Relaxed surfaces of HfTiN2 (C2/m)

Miller indices refer to the conventional cell with roughly a = 10.3 Å, b = 3.1 Å, c = 5.4 Å, beta = 100.0°. A slab's termination, or an adsorbate's site, needn't be the most stable one. Unless it was free, the lattice is the bulk crystal's, which may come from another functional.

A (31-1) slab (10 Hf, 20 N and 10 Ti atoms), relaxed in r2SCAN:
40
Lattice="6.2459 0 0 -3.0952 6.218 0 0 0 23.8661" pbc="T T F"
N 0.014 0.009 7.501
N 3.133 0 7.514
N 0.046 3.101 7.456
N 3.099 3.108 7.478
Hf 4.694 1.521 7.588
Hf -1.505 4.696 7.598
Ti 1.553 1.646 7.723
Ti 1.538 4.574 7.725
N 4.697 1.554 9.693
Hf 3.118 3.099 9.744
Ti 0.068 3.158 9.684
N -1.507 4.656 9.725
Hf 0.043 0.03 9.751
N 1.586 1.553 9.771
N 1.573 4.693 9.751
Ti 0.006 6.158 9.756
N 3.117 0.032 11.905
Ti 1.553 1.51 11.945
Hf 4.748 1.602 11.933
N 0.029 3.121 11.933
N 3.152 3.121 11.933
Hf 1.556 4.641 11.934
Ti -1.494 4.733 11.921
N -3.058 6.211 11.961
Ti 0.053 0.084 14.11
N 1.565 1.587 14.141
N 4.732 1.55 14.116
Hf 3.186 3.144 14.122
N -1.528 4.69 14.095
Hf 0.016 6.213 14.115
Ti -0.01 3.085 14.182
N 1.607 4.689 14.173
Ti 4.766 1.669 16.142
Ti -1.494 4.597 16.143
Hf 1.564 1.546 16.268
Hf 1.611 4.722 16.278
N 0.02 0.025 16.352
N 3.14 0.015 16.365
N 0.013 3.141 16.41
N 3.206 3.135 16.388

A (101) slab (10 Hf, 20 N and 10 Ti atoms), relaxed in r2SCAN:
40
Lattice="3.1083 0 0 0 12.4391 0 0 0 23.9903" pbc="T T F"
N 1.554 7.775 7.539
N 1.554 10.964 7.478
N 1.554 1.689 7.558
N 1.554 4.732 7.579
Hf 0 0.128 7.673
Ti 0 6.208 7.744
Hf 0 9.367 7.655
Ti 0 3.204 7.774
N 0 0.079 9.737
Ti 1.554 1.677 9.754
N 0 3.138 9.831
Hf 1.554 4.715 9.807
N 0 6.278 9.848
Hf 1.554 7.833 9.837
N 0 9.429 9.766
Ti 1.554 10.921 9.786
Hf 0 0.066 11.911
Ti 0 9.432 11.895
N 1.554 10.919 11.935
N 1.554 1.625 11.995
N 1.554 7.844 11.995
Hf 0 3.184 12.08
N 1.554 4.769 12.055
Ti 0 6.256 12.095
N 0 9.411 14.142
N 0 0.111 14.159
Ti 1.554 1.573 14.236
Ti 1.554 4.767 14.204
N 0 6.259 14.224
Hf 1.554 7.855 14.153
Hf 1.554 10.974 14.184
N 0 3.17 14.253
Ti 0 0.046 16.216
Ti 0 9.481 16.246
Hf 0 3.122 16.318
Hf 0 6.321 16.335
N 1.554 1.56 16.432
N 1.554 10.956 16.411
N 1.554 4.725 16.513
N 1.554 7.913 16.451

A (201) slab (12 Hf, 24 N and 12 Ti atoms), relaxed in r2SCAN:
48
Lattice="6.2165 0 0 1.5541 8.0954 0 0 0 25.1792" pbc="T T F"
N 1.551 1.72 7.621
Ti 0.112 0.54 8.142
Ti 2.993 0.537 8.142
N 6.215 7.248 8.321
N 3.105 7.201 8.395
Hf 1.536 5.81 8.915
Hf 4.677 5.808 8.906
N 3.112 4.278 9.185
N 6.209 4.278 9.192
Hf 1.554 2.779 9.431
Hf 4.659 2.802 9.61
N 3.099 1.238 10.044
N 6.224 1.23 10.042
Ti 3.117 7.875 10.459
Ti 6.207 7.865 10.489
N 1.547 6.336 10.905
N 4.665 6.331 10.901
Ti 3.11 4.832 11.402
Ti 6.214 4.82 11.453
N 1.558 3.389 11.68
N 4.658 3.376 11.681
Hf 3.095 1.865 12.172
Hf 6.226 1.859 12.169
N 1.554 0.351 12.59
N 4.662 0.351 12.59
Hf 1.567 6.933 13.007
Hf 4.653 6.939 13.01
N 3.104 5.409 13.499
N 6.221 5.422 13.498
Ti 4.665 3.979 13.727
Ti 1.552 3.967 13.777
N 3.116 2.462 14.274
N 6.214 2.467 14.278
Ti 1.546 0.923 14.72
Ti 4.672 0.934 14.69
N 1.564 7.56 15.135
N 4.655 7.568 15.137
Hf 6.22 5.996 15.569
Hf 3.108 6.019 15.748
N 1.55 4.521 15.994
N 4.67 4.521 15.987
Hf 3.127 2.988 16.264
Hf 6.202 2.99 16.274
N 1.558 1.597 16.784
N 4.664 1.551 16.858
Ti 0.115 0.165 17.037
Ti 2.997 0.163 17.037
N 3.112 7.079 17.558

A (51-2) slab (28 Hf, 56 N and 28 Ti atoms), relaxed in r2SCAN:
112
Lattice="8.2459 0 0 3.6014 13.4681 0 0 0 25.7629" pbc="T T F"
N 11.449 13.239 7.524
N 7.534 3.162 7.883
Ti 8.495 4.924 7.934
N 9.326 9.877 7.876
Ti 10.332 11.744 7.925
Hf 6.442 1.227 8.108
Hf 8.209 7.996 8.141
N 6.99 6.09 8.257
N 8.767 12.83 8.302
N 4.631 2.375 8.591
Hf 5.784 4.216 8.578
N 6.437 9.087 8.599
Hf 7.599 10.946 8.576
Ti 5.423 7.298 9.042
Ti 3.624 0.605 9.054
N 4.121 5.4 9.052
N 5.934 12.116 9.078
Hf 4.221 13.26 9.33
N 1.834 1.666 9.414
Ti 3.046 3.433 9.385
N 3.646 8.397 9.413
Ti 4.865 10.135 9.417
Hf 2.428 6.528 9.477
N 9.439 4.704 9.72
N 11.233 11.449 9.725
Hf 8.311 2.848 9.921
Hf 10.132 9.565 9.898
N 7.044 1.012 10.133
N 8.839 7.758 10.158
Ti 7.699 5.954 10.399
Ti 9.487 12.709 10.431
N 6.455 4.055 10.567
N 8.261 10.794 10.559
Ti 5.218 2.182 10.736
Ti 7.068 8.889 10.738
N 4.124 0.333 10.992
N 5.931 7.062 10.986
Hf 4.651 5.201 11.232
Hf 6.443 11.948 11.241
N 3.506 3.375 11.408
N 5.327 10.096 11.407
Hf 2.341 1.525 11.578
Hf 4.148 8.257 11.583
N 2.912 6.4 11.698
N 4.712 13.14 11.708
Ti 1.744 4.626 11.772
Ti 3.554 11.361 11.828
N 8.82 2.715 12.072
N 10.623 9.449 12.06
Ti 7.644 0.787 12.23
Ti 9.429 7.542 12.183
N 8.272 5.73 12.443
N 10.063 12.467 12.447
Hf 7.024 3.825 12.692
Hf 8.834 10.554 12.687
N 5.881 2.028 12.871
N 7.679 8.767 12.892
Hf 4.726 0.241 13.076
Hf 6.535 6.97 13.07
N 5.288 5.065 13.32
N 7.097 11.796 13.316
Ti 5.916 10.007 13.533
Ti 4.131 3.252 13.58
N 2.936 1.346 13.703
N 4.739 8.08 13.691
Ti 5.36 12.902 13.935
Ti 3.57 6.169 13.991
N 2.402 4.395 14.064
N 4.203 11.123 14.055
Hf 1.166 2.537 14.18
Hf 2.972 9.27 14.185
N 8.232 0.698 14.355
N 10.054 7.42 14.355
Hf 8.908 5.593 14.531
Hf 10.717 12.315 14.522
N 7.628 3.733 14.777
N 9.435 10.462 14.771
Ti 6.491 1.906 15.025
Ti 8.341 8.612 15.027
N 5.298 0 15.204
N 7.104 6.74 15.196
Ti 7.673 11.553 15.332
Ti 5.86 4.84 15.364
N 4.72 3.037 15.605
N 6.515 9.783 15.63
Hf 5.249 7.946 15.842
Hf 3.427 1.23 15.865
N 4.12 6.09 16.043
N 5.928 12.813 16.038
Ti 0.448 0.66 16.346
N 1.668 2.398 16.35
Hf 2.886 4.267 16.286
N 3.48 9.128 16.349
Ti 2.268 7.361 16.378
Hf 4.693 11.003 16.433
Ti 8.136 3.496 16.721
N 9.438 5.394 16.711
Ti 9.935 10.19 16.709
N 11.227 12.147 16.685
N 7.122 1.707 17.164
Hf 7.776 6.578 17.185
N 8.928 8.419 17.172
Hf 9.561 13.316 17.187
N 6.569 4.704 17.506
N 8.393 11.433 17.461
Hf 5.351 2.798 17.622
Hf 7.118 9.567 17.655
Ti 5.064 5.87 17.829
Ti 6.829 12.519 17.838
N 4.233 0.917 17.887
N 6.026 7.632 17.88
N 5.711 11.023 18.239

A (51-1) slab (14 Hf, 28 N and 14 Ti atoms), relaxed in r2SCAN:
56
Lattice="6.2459 0 0 1.6039 8.0833 0 0 0 26.8917" pbc="T T F"
N 3.044 2.631 7.617
Hf 4.657 1.4 8.02
Ti 1.693 1.436 8.181
N 1.627 8.041 8.351
N 4.773 8.025 8.408
Hf 3.184 6.621 8.887
Ti 6.276 6.588 9.008
N 1.548 5.126 9.188
N 4.774 5.114 9.214
Hf 3.14 3.649 9.463
Ti 6.27 3.763 9.678
N 1.592 2.126 10.047
N 4.701 2.092 9.998
Hf 6.293 0.632 10.518
Ti 3.112 0.572 10.562
N 3.198 7.179 10.926
N 6.277 7.198 10.915
Ti 4.745 5.73 11.329
Hf 1.588 5.657 11.377
N 3.159 4.189 11.719
N 6.277 4.198 11.757
Ti 1.561 2.639 12.146
Hf 4.727 2.73 12.132
N 3.117 1.23 12.613
N 6.284 1.221 12.657
Ti 3.206 7.843 12.965
Hf 6.263 7.775 13.019
N 1.605 6.299 13.446
N 4.728 6.299 13.446
Hf 3.194 4.824 13.872
Ti 6.251 4.756 13.926
N 1.569 3.294 14.235
N 4.735 3.286 14.279
Ti 6.292 1.876 14.746
Hf 3.126 1.785 14.759
N 1.576 0.317 15.134
N 4.693 0.326 15.172
Hf 1.623 6.942 15.514
Ti 4.711 6.869 15.562
N 3.18 5.4 15.977
N 6.259 5.419 15.966
Ti 4.741 3.943 16.329
Hf 1.56 3.883 16.374
N 6.261 2.389 16.845
N 3.152 2.423 16.894
Ti 1.583 0.752 17.214
Hf 4.713 0.866 17.428
N 1.663 7.473 17.704
N 4.683 7.484 17.678
Ti 3.181 6.011 17.884
Hf 6.273 5.977 18.004
N 1.584 4.558 18.541
N 4.684 4.574 18.484
Ti 6.16 3.079 18.71
Hf 3.196 3.115 18.871
N 4.809 1.884 19.275
